Relaxed point defects in LaSrInS3Se (Pnma)

Each is one defect in a periodic cell, named by the atoms that it adds and removes. Nearby atoms may have rearranged, and its site needn't be the most stable one. Unless it was free, the lattice is the bulk crystal's, which may come from another functional.

Sr in place of one Se atom (In12La12S36Se11Sr13, charge +2), loosely relaxed in r2SCAN+rVV10:
84
Lattice="11.6512 0 0 0 12.1248 0 0 0 14.7246" pbc="T T T"
Se 1.647 3.064 0.28
Se 1.597 7.076 0.314
Se 1.649 11.076 0.279
S 4.918 7.073 1.31
Sr 7.077 1.009 1.429
S 4.958 3.037 1.375
Sr 7.112 5.067 1.392
Sr 7.113 9.077 1.391
S 4.962 11.106 1.373
In 10.973 3.074 1.721
In 10.972 11.067 1.719
In 11.03 7.072 1.825
La 3.123 1.007 2.276
La 3.114 5.074 2.309
La 3.12 9.076 2.316
S 8.721 7.071 2.845
S 8.668 3.027 2.889
S 8.667 11.118 2.889
S 0.144 1.008 2.961
S 0.142 5.02 3.129
S 0.135 9.122 3.132
S 5.955 5.33 4.089
S 5.951 8.816 4.086
S 5.829 1.007 4.287
S 2.793 7.073 4.445
S 2.857 3.026 4.461
S 2.86 11.125 4.47
La 8.785 1.01 5.036
La 8.896 5.08 4.991
La 8.903 9.064 4.99
In 5.22 3.346 5.215
In 5.223 10.797 5.224
Sr 1.041 1.013 5.636
In 4.986 7.073 5.784
Sr 1.209 5.038 5.921
Sr 1.209 9.108 5.922
S 10.632 3.015 6.039
S 10.71 7.07 5.984
S 10.636 11.132 6.038
Se 7.239 3.076 6.924
Se 7.245 11.075 6.93
Se 7.386 7.078 7.088
Se 4.058 5.024 7.5
Se 4.057 9.123 7.505
Sr 4.916 1.015 7.709
S 1.763 1.011 8.372
S 0.786 5.112 8.818
Sr 10.247 7.067 8.848
S 0.788 9.025 8.819
Sr 10.425 3.052 8.903
Sr 10.421 11.076 8.902
In 6.363 5.02 8.991
In 6.364 9.126 8.994
In 7.165 1.02 9.618
La 2.671 7.068 9.726
La 2.492 3.179 10.037
La 2.499 10.962 10.031
S 5.313 3.002 10.196
S 8.65 4.929 10.201
S 8.653 9.197 10.204
S 5.326 11.152 10.195
S 5.63 7.072 10.343
S 9.431 1 10.7
S 11.62 3.074 11.737
S 11.438 7.069 11.702
S 11.625 11.065 11.733
S 2.911 1.006 11.978
S 2.939 5.171 11.988
S 2.944 8.969 11.983
La 8.529 7.068 12.307
La 8.752 3.068 12.568
La 8.753 11.067 12.572
In 0.668 5.124 13.139
In 0.672 9.017 13.137
In 0.706 1.005 13.213
S 6.808 1.009 13.167
Sr 4.645 3.043 13.196
S 6.768 5.017 13.23
Sr 4.684 7.069 13.212
S 6.767 9.119 13.23
Sr 4.648 11.097 13.195
Se 9.998 5.069 14.549
Se 9.998 9.064 14.548
Se 10.019 1.003 14.561

Sr in place of one Se atom (In12La12S36Se11Sr13, charge +4), loosely relaxed in r2SCAN+rVV10:
84
Lattice="11.6512 0 0 0 12.1248 0 0 0 14.7246" pbc="T T T"
Se 1.641 3.079 0.236
Se 1.642 11.061 0.234
Se 1.641 7.071 0.297
Sr 7.084 1.009 1.433
S 4.955 3.039 1.418
Sr 7.121 5.056 1.405
S 4.939 7.071 1.389
Sr 7.124 9.084 1.401
S 4.958 11.1 1.417
In 10.977 3.078 1.692
In 10.974 11.056 1.69
In 11.081 7.069 1.788
La 3.145 1.007 2.303
La 3.116 5.066 2.332
La 3.115 9.076 2.331
S 8.774 7.07 2.807
S 0.177 1.003 2.905
S 8.689 3.016 2.884
S 8.685 11.128 2.884
S 0.153 5.014 3.13
S 0.152 9.124 3.133
S 6.093 5.297 4.186
S 6.101 8.829 4.175
S 5.882 1.007 4.345
S 2.862 7.073 4.471
S 2.94 2.987 4.555
S 2.946 11.16 4.559
La 9.009 5.095 4.941
La 9.01 9.049 4.938
La 8.833 1.008 5.022
In 5.311 3.353 5.311
In 5.327 10.78 5.285
Sr 0.995 1.011 5.591
In 5.042 7.073 5.812
Sr 1.258 5.032 5.93
Sr 1.261 9.116 5.93
S 10.649 3.023 6.002
S 10.771 7.073 5.982
S 10.655 11.12 5.996
Se 7.434 7.069 7.137
Se 7.267 2.886 7.18
Se 7.278 11.247 7.168
Sr 4.497 0.973 7.434
Se 4.124 4.983 7.504
Se 4.118 9.169 7.506
S 1.661 1.009 8.369
Sr 10.371 3.093 8.839
S 0.793 5.109 8.812
S 0.793 9.035 8.812
Sr 10.361 11.046 8.832
Sr 10.258 7.072 8.854
In 6.411 5.067 8.998
In 6.409 9.087 8.992
In 6.88 1.024 9.557
La 2.651 7.071 9.747
S 5.346 2.894 10.128
La 2.404 3.161 10.061
La 2.399 10.982 10.063
S 5.343 11.273 10.109
S 8.654 4.959 10.239
S 8.65 9.18 10.239
S 9.099 1.008 10.424
S 5.591 7.078 10.362
S 11.55 3.013 11.673
S 11.482 7.074 11.698
S 11.552 11.131 11.668
S 2.889 1.01 11.973
S 2.954 5.145 11.959
S 2.954 9 11.958
La 8.534 7.07 12.345
La 8.69 3.069 12.545
La 8.692 11.076 12.543
In 0.661 5.085 13.111
In 0.661 9.056 13.114
In 0.686 1.008 13.216
S 6.769 1.01 13.184
Sr 4.616 3.032 13.24
S 6.742 5.014 13.242
S 6.741 9.132 13.237
Sr 4.616 11.115 13.238
Sr 4.65 7.072 13.264
Se 9.995 1.006 14.521
Se 10.005 5.056 14.522
Se 10.001 9.087 14.517

Sr in place of one Se atom (In12La12S36Se11Sr13, charge -2), loosely relaxed in r2SCAN+rVV10:
84
Lattice="11.6512 0 0 0 12.1248 0 0 0 14.7246" pbc="T T T"
Se 1.637 3.067 0.229
Se 1.635 11.074 0.236
Se 1.616 7.075 0.286
S 4.952 3.021 1.303
S 4.96 11.117 1.317
Sr 7.124 1.008 1.388
S 4.951 7.067 1.373
Sr 7.061 5.047 1.499
Sr 7.068 9.087 1.491
In 11.014 3.107 1.693
In 11.015 11.037 1.701
In 11.008 7.074 1.775
La 3.111 1.01 2.258
La 3.155 5.033 2.362
La 3.157 9.11 2.366
S 8.743 3.052 2.81
S 8.706 7.069 2.848
S 8.74 11.087 2.811
S 0.092 1.009 2.931
S 0.175 5.077 3.085
S 0.176 9.068 3.092
S 6.263 1.02 4.133
S 2.777 3.006 4.261
S 5.944 5.014 4.301
S 5.951 9.082 4.281
S 2.783 11.14 4.272
S 2.868 7.075 4.459
La 8.964 1.008 4.918
La 8.957 5.062 5.003
La 8.961 9.081 5.006
Sr 1.169 1.012 5.598
In 5.248 11.178 5.615
In 5.207 2.931 5.679
In 5.127 7.054 5.678
S 10.81 3.011 5.9
Sr 1.303 5.024 5.902
Sr 1.305 9.12 5.912
S 10.817 11.132 5.899
S 10.781 7.069 5.968
Se 7.415 7.088 7.09
Se 7.799 3.387 7.192
Se 7.799 10.787 7.188
Se 3.941 5.199 7.688
Se 3.915 9.058 7.729
Sr 4.302 0.904 7.958
S 1.362 1.004 8.509
Sr 10.403 3.065 8.792
S 0.725 5.145 8.798
Sr 10.17 7.069 8.814
S 0.715 8.999 8.811
Sr 10.405 11.085 8.79
In 7.08 1.026 9.048
In 6.354 4.98 8.977
In 6.355 9.172 8.981
La 2.641 7.08 9.737
La 2.431 3.238 10.01
La 2.43 10.894 10.039
S 5.259 2.98 10.205
S 8.682 4.971 10.311
S 8.689 9.169 10.307
S 5.289 11.158 10.259
S 5.687 7.075 10.388
S 9.175 1.01 10.468
S 11.561 3.062 11.687
S 11.426 7.068 11.681
S 11.558 11.077 11.693
S 2.874 1.011 11.936
S 2.906 5.158 12.009
S 2.906 8.982 12.024
La 8.487 7.073 12.32
La 8.663 3.053 12.469
La 8.652 11.091 12.46
In 0.664 1.006 13.149
In 0.622 5.119 13.127
In 0.618 9.016 13.132
S 6.759 1.013 13.184
Sr 4.626 3.03 13.153
Sr 4.62 11.118 13.174
S 6.733 5.014 13.311
Sr 4.658 7.069 13.251
S 6.726 9.131 13.309
Se 9.987 1.003 14.453
Se 9.964 5.061 14.508
Se 9.96 9.08 14.511

Sr in place of one Se atom (In12La12S36Se11Sr13, charge +3, atomic moments summing to 0.6 μB), relaxed in r2SCAN+rVV10:
84
Lattice="11.6512 0 0 0 12.1248 0 0 0 14.7246" pbc="T T T"
Se 1.601 3.055 0.176
Se 1.597 11.084 0.18
Se 1.592 7.069 0.254
S 4.927 7.077 1.309
S 4.945 3.039 1.406
Sr 7.103 5.067 1.405
Sr 7.079 9.094 1.442
S 4.94 11.133 1.399
Sr 7.034 1.02 1.581
In 10.961 3.079 1.712
In 10.967 11.067 1.725
In 11.049 7.069 1.805
La 3.083 1.01 2.243
La 3.112 5.086 2.296
La 3.108 9.073 2.305
S 8.736 7.081 2.818
S 0.139 1.021 2.934
S 8.685 3.033 2.891
S 8.682 11.13 2.899
S 0.157 5.024 3.106
S 0.144 9.11 3.103
S 6.048 5.32 4.141
S 5.99 8.949 4.202
S 2.775 11.108 4.3
S 2.877 3.054 4.383
S 2.836 7.069 4.437
S 5.95 1.066 4.523
La 9.006 5.071 4.959
La 8.977 9.099 4.986
La 8.904 1.016 5.058
In 5.217 3.381 5.289
In 5.047 10.822 5.473
Sr 1.173 1.018 5.629
In 5.048 7.096 5.73
Sr 1.264 5.034 5.913
Sr 1.259 9.124 5.909
S 10.763 2.997 5.999
S 10.768 7.078 5.951
S 10.771 11.162 5.982
Se 7.458 3.173 7.023
Se 7.452 7.05 7.09
Se 7.539 10.956 7.087
Se 4.139 4.912 7.481
Se 4.047 8.993 7.602
Sr 5.394 0.985 7.724
S 2.416 0.991 8.157
Sr 10.189 3.117 8.807
S 0.756 5.066 8.79
Sr 10.269 7.071 8.828
S 0.74 9.06 8.796
Sr 10.194 11.021 8.799
In 6.5 5.116 8.89
In 6.506 9.027 8.873
La 2.612 7.062 9.699
La 2.432 3.122 9.931
La 2.42 10.989 9.937
S 5.331 11.103 10.143
S 5.347 3.032 10.157
S 8.67 5.015 10.284
S 5.606 7.063 10.314
S 8.673 9.118 10.299
S 8.852 1.008 10.439
In 6.435 1 10.848
S 11.549 2.982 11.588
S 11.548 11.158 11.59
S 11.425 7.066 11.668
S 2.917 1.004 11.913
S 2.917 5.136 11.902
S 2.912 8.984 11.906
La 8.498 7.072 12.365
La 8.759 3.11 12.56
La 8.758 11.022 12.56
In 0.669 1.004 13.148
In 0.647 5.094 13.06
In 0.641 9.043 13.063
S 6.731 4.978 13.247
Sr 4.653 7.064 13.187
S 6.688 1.004 13.305
Sr 4.508 3.092 13.282
S 6.729 9.153 13.267
Sr 4.505 11.039 13.278
Se 9.955 1.008 14.515
Se 10.01 5.058 14.509
Se 10.01 9.085 14.511

Sr in place of one Se atom (In12La12S36Se11Sr13, charge -1, atomic moments summing to 0.6 μB), relaxed in r2SCAN+rVV10:
84
Lattice="11.6512 0 0 0 12.1248 0 0 0 14.7246" pbc="T T T"
Se 1.623 3.046 0.246
Se 1.633 11.069 0.242
Se 1.597 7.073 0.297
S 4.944 3.011 1.314
Sr 7.107 0.996 1.418
S 4.942 7.036 1.378
Sr 7.107 9.058 1.414
S 4.974 11.079 1.375
Sr 7.057 5.024 1.504
In 11.004 3.064 1.709
In 10.981 11.034 1.701
In 11.012 7.052 1.79
La 3.137 1.013 2.275
La 3.119 5.02 2.332
La 3.13 9.078 2.323
S 8.731 3.016 2.841
S 8.707 7.058 2.845
S 0.13 0.969 2.933
S 8.701 11.078 2.855
S 0.144 5.045 3.109
S 0.16 9.075 3.108
S 6.019 8.842 4.143
S 6.116 1.041 4.179
S 2.765 3.015 4.262
S 5.983 4.881 4.326
S 2.88 7.08 4.424
S 2.871 11.122 4.374
La 8.91 0.976 4.983
La 8.993 5.041 4.981
La 9.003 9.061 5.001
In 5.398 10.959 5.163
Sr 1.161 1.014 5.611
In 5.184 6.879 5.602
In 5.035 2.954 5.906
S 10.782 2.973 5.933
Sr 1.304 5.019 5.896
Sr 1.316 9.096 5.947
S 10.814 11.106 5.918
S 10.794 7.049 5.965
Se 7.608 11.032 7.007
Se 7.414 7.26 7.13
Se 7.783 3.501 7.232
Se 4.01 5.446 7.578
Sr 4.474 0.289 7.757
Se 3.894 9.323 7.784
S 1.482 0.952 8.479
Sr 10.413 3.093 8.819
S 0.802 5.109 8.794
Sr 10.225 7.053 8.815
S 0.709 9.026 8.841
Sr 10.358 11.109 8.779
In 6.392 5.1 8.986
In 6.336 9.183 9.013
In 6.959 1.282 9.118
La 2.641 7.11 9.739
La 2.507 3.168 9.958
La 2.422 10.918 10.116
S 8.67 9.174 10.232
S 5.296 3.155 10.253
S 8.707 5.015 10.332
S 5.66 7.11 10.414
S 5.375 11.158 10.362
S 9.12 1.052 10.451
S 11.575 3.056 11.669
S 11.408 7.086 11.691
S 11.515 11.098 11.691
S 2.889 1.031 11.966
S 2.887 5.155 11.977
S 2.903 8.976 12.058
La 8.487 7.094 12.332
La 8.583 11.118 12.411
La 8.672 3.071 12.49
In 0.654 1.014 13.147
In 0.617 5.111 13.1
In 0.599 9.04 13.127
S 6.75 1.047 13.226
Sr 4.627 3.065 13.176
Sr 4.604 11.13 13.237
S 6.752 5.04 13.324
Sr 4.65 7.05 13.261
S 6.705 9.132 13.275
Se 9.985 0.99 14.471
Se 9.987 5.059 14.524
Se 9.947 9.114 14.508

Sr in place of one La atom (In12La11S36Se12Sr13, charge -1), relaxed in r2SCAN+rVV10:
84
Lattice="11.6512 0 0 0 12.1248 0 0 0 14.7246" pbc="T T T"
Se 1.599 3.064 0.172
Se 1.659 7.069 0.233
Se 1.599 11.078 0.172
S 4.956 3.088 1.38
S 4.94 7.075 1.409
S 4.959 11.059 1.379
Sr 7.02 1.013 1.499
Sr 7.086 5.062 1.47
Sr 7.087 9.085 1.47
In 10.985 3.024 1.684
In 11.008 7.068 1.685
In 10.985 11.113 1.685
Sr 3.09 1.009 2.335
La 3.144 5.025 2.347
La 3.143 9.122 2.349
S 8.703 3.046 2.875
S 8.73 7.074 2.888
S 8.702 11.101 2.873
S 0.162 5.043 3.05
S 0.164 9.094 3.05
S 0.071 1.007 3.075
S 6.056 1.012 4.348
S 6.021 5.068 4.326
S 6.023 9.08 4.327
S 2.921 3.064 4.513
S 2.914 7.072 4.471
S 2.921 11.083 4.516
La 9.003 1.008 4.975
La 8.965 5.054 5.011
La 8.965 9.093 5.012
In 5.188 3.037 5.661
In 5.182 7.075 5.686
In 5.189 11.115 5.66
Sr 1.297 1.01 5.844
Sr 1.28 5.059 5.878
Sr 1.281 9.086 5.877
S 10.786 3.038 5.959
S 10.778 7.072 5.97
S 10.788 11.104 5.961
Se 7.49 3.047 7.147
Se 7.489 11.107 7.148
Se 7.496 7.076 7.155
Se 4.171 1.007 7.603
Se 4.17 5.063 7.605
Se 4.169 9.078 7.607
S 0.882 1.01 8.74
Sr 10.383 3.029 8.843
S 0.878 5.056 8.764
S 0.876 9.095 8.764
Sr 10.379 11.12 8.842
Sr 10.387 7.073 8.862
In 6.476 1.01 9.044
In 6.481 5.052 9.052
In 6.479 9.095 9.05
La 2.698 3.031 9.693
La 2.703 7.076 9.708
La 2.702 11.115 9.696
S 8.747 1.013 10.253
S 8.759 5.049 10.253
S 8.758 9.096 10.252
S 5.659 3.03 10.418
S 5.67 7.074 10.422
S 5.663 11.117 10.419
S 11.463 3.03 11.66
S 11.496 7.079 11.698
S 11.462 11.122 11.655
S 2.911 1.011 11.826
S 2.922 5.047 11.826
S 2.921 9.097 11.828
La 8.509 3.036 12.39
La 8.514 7.074 12.381
La 8.511 11.113 12.385
In 0.628 1.011 13.039
In 0.642 5.033 13.06
In 0.64 9.122 13.057
Sr 4.547 3.03 13.247
Sr 4.54 7.074 13.245
Sr 4.545 11.116 13.246
S 6.689 1.009 13.316
S 6.688 5.061 13.302
S 6.688 9.087 13.302
Se 9.958 1.014 14.488
Se 9.955 5.073 14.501
Se 9.955 9.081 14.498

Sr in place of one In atom (In11La12S36Se12Sr13, charge -1), relaxed in r2SCAN+rVV10:
84
Lattice="11.6512 0 0 0 12.1248 0 0 0 14.7246" pbc="T T T"
Se 1.652 7.062 0.209
Se 1.731 10.991 0.347
Se 1.738 3.137 0.357
S 4.97 3.034 1.394
S 4.964 7.071 1.397
S 4.97 11.107 1.391
Sr 7.095 1.009 1.474
Sr 7.11 5.045 1.481
Sr 7.111 9.094 1.48
In 10.993 3.012 1.695
In 10.997 7.067 1.695
In 10.99 11.12 1.696
La 3.151 1.006 2.343
La 3.153 5.05 2.357
La 3.149 9.09 2.356
S 8.716 3.036 2.928
S 8.713 7.071 2.904
S 8.715 11.105 2.926
S 0.183 1.002 3.068
S 0.143 5.051 3.068
S 0.144 9.082 3.07
S 5.991 1.007 4.304
S 5.991 5.05 4.305
S 5.99 9.088 4.303
S 2.908 3.025 4.477
S 2.896 7.07 4.479
S 2.907 11.115 4.479
La 8.961 1.006 5.027
La 8.964 5.05 5.019
La 8.961 9.09 5.022
In 5.187 3.025 5.673
In 5.175 7.069 5.669
In 5.187 11.114 5.673
Sr 1.271 1.007 5.884
Sr 1.267 5.05 5.864
Sr 1.267 9.09 5.864
S 10.783 3.029 5.965
S 10.775 7.069 5.964
S 10.783 11.108 5.965
Se 7.498 3.026 7.117
Se 7.485 7.071 7.123
Se 7.496 11.122 7.12
Se 4.177 1.006 7.568
Se 4.17 5.055 7.563
Se 4.169 9.083 7.566
S 0.887 5.07 8.736
S 0.888 9.079 8.736
S 0.872 1.009 8.771
Sr 10.384 7.074 8.842
Sr 10.383 3.052 8.853
Sr 10.381 11.093 8.853
In 6.469 5.069 9.029
In 6.468 9.068 9.029
In 6.471 1.007 9.063
La 2.709 3.03 9.689
La 2.691 7.073 9.696
La 2.713 11.116 9.689
S 8.759 1.01 10.244
S 8.72 5.074 10.226
S 8.718 9.069 10.225
S 5.677 3.06 10.382
S 5.623 7.069 10.4
S 5.679 11.08 10.381
S 11.392 3.197 11.632
S 11.388 10.948 11.632
S 3.136 1.009 11.655
S 11.46 7.08 11.654
S 2.917 5.05 11.832
S 2.915 9.092 11.831
La 8.533 3.038 12.381
La 8.519 7.073 12.377
La 8.534 11.106 12.38
In 0.624 5.095 13.021
In 0.628 9.06 13.033
Sr 0.715 1.009 13.15
Sr 4.57 3.031 13.217
Sr 4.546 7.072 13.235
Sr 4.57 11.112 13.215
S 6.689 1.009 13.283
S 6.703 5.06 13.315
S 6.702 9.083 13.314
Se 9.982 5.072 14.526
Se 9.977 9.071 14.526
Se 9.804 1.01 14.663

La in place of one S atom (In12La13S35Se12Sr12, charge +1), loosely relaxed in r2SCAN+rVV10:
84
Lattice="11.6512 0 0 0 12.1248 0 0 0 14.7246" pbc="T T T"
Se 1.633 3.081 0.196
Se 1.627 7.126 0.233
Se 1.704 11.133 0.191
Sr 7.238 1.163 1.231
S 4.927 7.142 1.385
Sr 7.137 9.067 1.424
S 4.981 2.991 1.458
Sr 7.062 5.133 1.541
S 5.04 11.26 1.475
In 10.995 11.14 1.604
In 10.982 3.127 1.661
In 11.031 7.101 1.707
La 2.912 1.107 2.191
La 3.103 5.084 2.319
La 3.062 9.115 2.309
S 8.697 3.098 2.887
S 8.783 7.124 2.864
S 8.552 11.243 2.923
S 0.074 1.034 3.028
S 0.158 5.083 3.073
S 0.102 9.185 3.056
S 2.93 3.061 4.326
S 6.122 8.838 4.331
S 2.981 11.204 4.315
La 5.871 11.485 4.271
S 6.095 5.145 4.354
S 2.903 7.104 4.373
La 9.348 1.133 4.942
In 5.614 2.7 4.91
La 9.049 5.116 5.015
La 9.076 9.145 5.003
In 5.107 6.957 5.817
Sr 1.457 1.074 5.896
S 10.947 3.139 5.94
Sr 1.432 5.096 5.928
Sr 1.351 9.109 5.892
S 10.974 11.14 5.872
S 10.839 7.101 5.953
Se 7.775 11.631 6.847
In 4.927 10.869 7.077
Se 7.568 3.273 7.188
Se 7.504 7.361 7.232
Se 4.088 5.101 7.739
Se 3.832 8.561 7.692
Se 3.998 1.217 7.77
Sr 10.3 11.162 8.736
S 0.788 1.046 8.764
Sr 10.316 3.05 8.802
S 0.784 5.053 8.789
Sr 10.32 7.087 8.824
S 0.746 9.136 8.802
In 6.554 1.199 8.873
In 6.424 4.951 9.049
In 6.523 8.783 9.291
La 2.624 3.066 9.748
La 2.511 7.029 9.838
La 2.487 11.141 9.776
S 5.539 10.993 9.891
S 8.73 0.993 10.254
S 8.732 5.087 10.285
S 8.802 9.129 10.326
S 5.684 3 10.488
S 5.675 6.9 10.58
S 11.512 11.14 11.647
S 11.436 3.033 11.66
S 11.45 7.102 11.691
S 2.931 1.02 11.863
S 2.877 5.029 11.939
S 2.917 9.114 11.88
La 8.462 3.061 12.299
La 8.476 7.059 12.385
La 8.608 11.133 12.392
In 0.647 1.046 12.988
In 0.572 5.057 13.019
In 0.642 9.112 13.039
S 6.677 0.959 13.187
Sr 4.556 11.119 13.22
Sr 4.556 3.035 13.267
Sr 4.526 7.078 13.272
S 6.683 9.152 13.271
S 6.683 5.038 13.399
Se 10.016 1.011 14.513
Se 9.968 5.066 14.501
Se 9.985 9.174 14.522

La in place of one S atom (In12La13S35Se12Sr12, charge +3), loosely relaxed in r2SCAN+rVV10:
84
Lattice="11.6512 0 0 0 12.1248 0 0 0 14.7246" pbc="T T T"
Se 1.869 3.22 0.148
Se 1.753 7.083 0.185
Se 1.816 10.956 0.195
In 0.589 1.048 0.279
Sr 7.25 1.006 1.348
S 5.109 3.03 1.347
S 5.055 7.07 1.341
S 5.1 11.108 1.34
Sr 7.225 5.079 1.355
Sr 7.226 9.066 1.356
In 11.031 7.067 1.612
In 10.892 3.417 1.946
In 10.932 10.733 1.892
La 3.482 1.008 2.414
La 3.344 5.061 2.386
La 3.341 9.076 2.383
S 0.235 1.03 2.751
S 8.672 3.032 2.937
S 8.803 7.068 2.896
S 8.71 11.119 2.911
S 0.397 5.198 3.098
S 0.373 8.94 3.102
S 6.03 5.114 4.115
S 6.033 9.029 4.112
S 5.978 1 4.233
S 2.988 3.005 4.503
S 2.973 7.073 4.482
S 2.984 11.137 4.498
La 8.939 5.087 5.045
La 8.96 9.061 5.023
La 8.887 1.006 5.075
In 5.337 3.158 5.484
In 5.335 10.974 5.489
In 5.249 7.073 5.58
Sr 1.222 1.011 5.694
S 10.813 3.02 5.797
S 10.818 11.126 5.799
Sr 1.323 5.057 5.88
Sr 1.324 9.086 5.881
S 10.794 7.068 5.954
Se 7.499 3.005 7.025
Se 7.47 7.086 7.009
Se 7.503 11.141 7.026
Se 4.249 4.988 7.455
Se 4.247 9.154 7.456
In 5.607 0.996 8.47
Se 1.055 1.011 8.7
Sr 10.384 3.134 8.662
S 0.996 5.051 8.717
S 0.994 9.084 8.721
Sr 10.388 11.002 8.665
Sr 10.522 7.068 8.817
In 6.445 5.064 8.984
In 6.455 9.071 8.983
La 2.97 3.166 9.623
La 2.958 10.973 9.63
La 2.743 7.068 9.656
S 8.703 5.132 10.022
S 8.715 9.007 10.035
S 9.202 1.002 10.256
S 5.809 2.985 10.324
S 5.613 7.071 10.335
S 5.807 11.147 10.324
S 11.206 3.591 11.513
S 11.238 10.573 11.514
S 3.06 1.005 11.612
La 0.238 1.024 11.713
S 11.437 7.063 11.691
S 2.975 5.049 11.787
S 2.97 9.088 11.796
La 8.4 3.05 12.086
La 8.42 11.081 12.105
La 8.473 7.07 12.203
In 0.735 5.172 13.049
In 0.725 8.956 13.042
S 6.749 0.999 13.218
Sr 4.617 3.011 13.164
S 6.743 5.079 13.219
Sr 4.585 7.069 13.198
S 6.738 9.058 13.217
Sr 4.612 11.124 13.165
Se 9.85 1.021 14.134
Se 10.108 5.024 14.629
Se 10.092 9.11 14.6

La in place of one S atom (In12La13S35Se12Sr12, charge +5), relaxed in r2SCAN+rVV10:
84
Lattice="11.6512 0 0 0 12.1248 0 0 0 14.7246" pbc="T T T"
Se 1.694 3.207 0.18
Se 1.697 10.938 0.179
Se 1.654 7.072 0.298
Sr 7.445 1.013 1.033
Sr 7.108 5.045 1.483
S 4.967 7.074 1.469
Sr 7.108 9.105 1.483
S 5.037 2.737 1.603
In 10.916 3.095 1.642
In 10.92 11.05 1.641
S 5.037 11.41 1.602
In 11.037 7.072 1.748
La 2.579 1.011 1.819
La 3.183 5.036 2.378
La 3.184 9.111 2.381
S 8.584 2.938 2.92
S 8.73 7.076 2.882
S 8.585 11.213 2.919
S 0.061 1.009 3.061
S 0.147 4.995 3.092
S 0.149 9.149 3.091
La 5.352 1.008 3.948
S 5.964 5.034 4.296
S 5.952 9.113 4.292
S 3.144 2.875 4.439
S 3.143 11.275 4.441
S 2.9 7.072 4.465
La 9.315 1.014 4.962
La 9.024 5.041 4.984
La 9.019 9.107 4.985
In 5.212 7.073 5.576
Sr 1.383 1.012 5.907
S 10.906 3.06 5.947
Sr 1.311 5.065 5.911
S 10.781 7.074 5.94
Sr 1.308 9.081 5.91
S 10.902 11.087 5.949
In 5.082 3.523 6.147
In 5.076 10.625 6.147
Se 7.531 2.883 6.799
Se 7.519 11.294 6.776
Se 7.358 7.09 7.212
Se 4.352 1.02 7.286
Se 4.065 5.205 7.734
Se 4.056 8.946 7.732
S 0.932 1.01 8.767
Sr 10.385 3.036 8.794
S 0.835 5.064 8.791
Sr 10.347 7.073 8.806
S 0.831 9.084 8.79
Sr 10.384 11.109 8.796
In 6.514 1.01 8.988
In 6.426 5.168 9.212
In 6.424 8.969 9.217
La 2.607 3.064 9.792
La 2.601 11.078 9.797
La 2.501 7.075 9.911
S 8.761 1.01 10.152
S 8.734 5.063 10.218
S 8.734 9.082 10.221
S 5.613 3.025 10.297
S 5.612 11.119 10.291
S 5.555 7.07 10.568
S 11.477 3.092 11.612
S 11.479 11.057 11.611
S 11.438 7.074 11.684
S 2.952 1.01 11.889
S 2.907 5.032 11.915
S 2.907 9.111 11.919
La 8.52 3.056 12.283
La 8.525 11.091 12.285
La 8.47 7.073 12.398
In 0.602 1.012 12.769
S 6.707 1.008 13.079
In 0.616 5.096 13.067
In 0.615 9.051 13.066
Sr 4.591 3.031 13.276
S 6.688 5.021 13.339
Sr 4.514 7.072 13.335
S 6.691 9.125 13.339
Sr 4.591 11.114 13.274
Se 10.177 1.015 14.465
Se 9.974 5.021 14.527
Se 9.975 9.133 14.526

La in place of one S atom (In12La13S35Se12Sr12, charge -1), relaxed in r2SCAN+rVV10:
84
Lattice="11.6512 0 0 0 12.1248 0 0 0 14.7246" pbc="T T T"
Se 1.443 3.124 0.078
Se 1.714 7.088 0.19
Se 1.713 10.861 0.165
Sr 7.561 0.96 1.196
S 4.835 2.891 1.366
S 4.983 7.037 1.427
Sr 7.133 9.022 1.515
S 5.069 11.382 1.534
Sr 7.06 4.908 1.604
In 10.454 3.178 1.719
In 11.038 7.047 1.664
In 10.918 10.934 1.731
La 2.318 1.001 1.836
La 3.042 5.057 2.27
La 3.28 9.158 2.404
S 8.76 6.955 2.875
S 11.473 0.927 3.035
S 0.217 5.087 3.007
S 8.64 11.042 2.99
S 0.228 9.029 3.063
S 7.671 2.56 3.597
La 5.007 1.383 3.755
S 2.706 2.924 4.171
S 2.905 11.314 4.23
S 6.08 9.027 4.285
S 6.011 5.169 4.406
S 2.931 7.068 4.448
La 8.882 4.981 5.103
La 9.021 8.987 5.051
La 9.03 0.85 5.265
In 5.212 7.147 5.682
Sr 1.316 0.975 5.841
Sr 1.304 5.011 5.805
Sr 1.398 9.099 5.841
In 5.512 11.107 5.801
S 10.818 2.976 5.857
S 10.831 7.008 5.941
S 10.927 11.004 5.951
In 5.306 3.22 6.164
Se 7.548 7.02 7.185
Se 7.826 10.923 7.326
Se 7.735 3.035 7.379
Se 4.29 9.156 7.542
Se 4.178 5.145 7.729
Se 4.102 0.988 7.937
S 0.906 1.03 8.742
S 0.924 5.086 8.707
S 0.966 9.082 8.708
Sr 10.461 3.063 8.807
Sr 10.429 7.091 8.802
Sr 10.497 11.097 8.848
In 6.555 5.108 9.135
In 6.55 9.129 9.1
In 6.5 1.055 9.167
La 2.707 3.05 9.734
La 2.705 7.099 9.744
La 2.715 11.123 9.766
S 8.835 1.027 10.249
S 8.834 5.1 10.292
S 8.841 9.08 10.277
S 5.723 3.114 10.501
S 5.71 7.124 10.464
S 5.742 11.111 10.504
S 11.51 3.124 11.563
S 11.56 7.151 11.576
S 11.594 11.09 11.594
S 2.954 5.09 11.837
S 2.965 1.023 11.88
S 3.015 9.104 11.855
La 8.548 3.067 12.346
La 8.495 11.123 12.285
La 8.484 7.106 12.364
In 0.62 1.096 12.834
In 0.647 5.147 12.987
In 0.69 9.082 12.997
S 6.695 1.059 13.224
Sr 4.56 3.073 13.239
Sr 4.586 7.08 13.281
Sr 4.596 11.146 13.335
S 6.711 5.047 13.41
S 6.701 9.133 13.383
Se 10.02 0.817 14.21
Se 9.958 5.305 14.262
Se 10.026 9.117 14.541
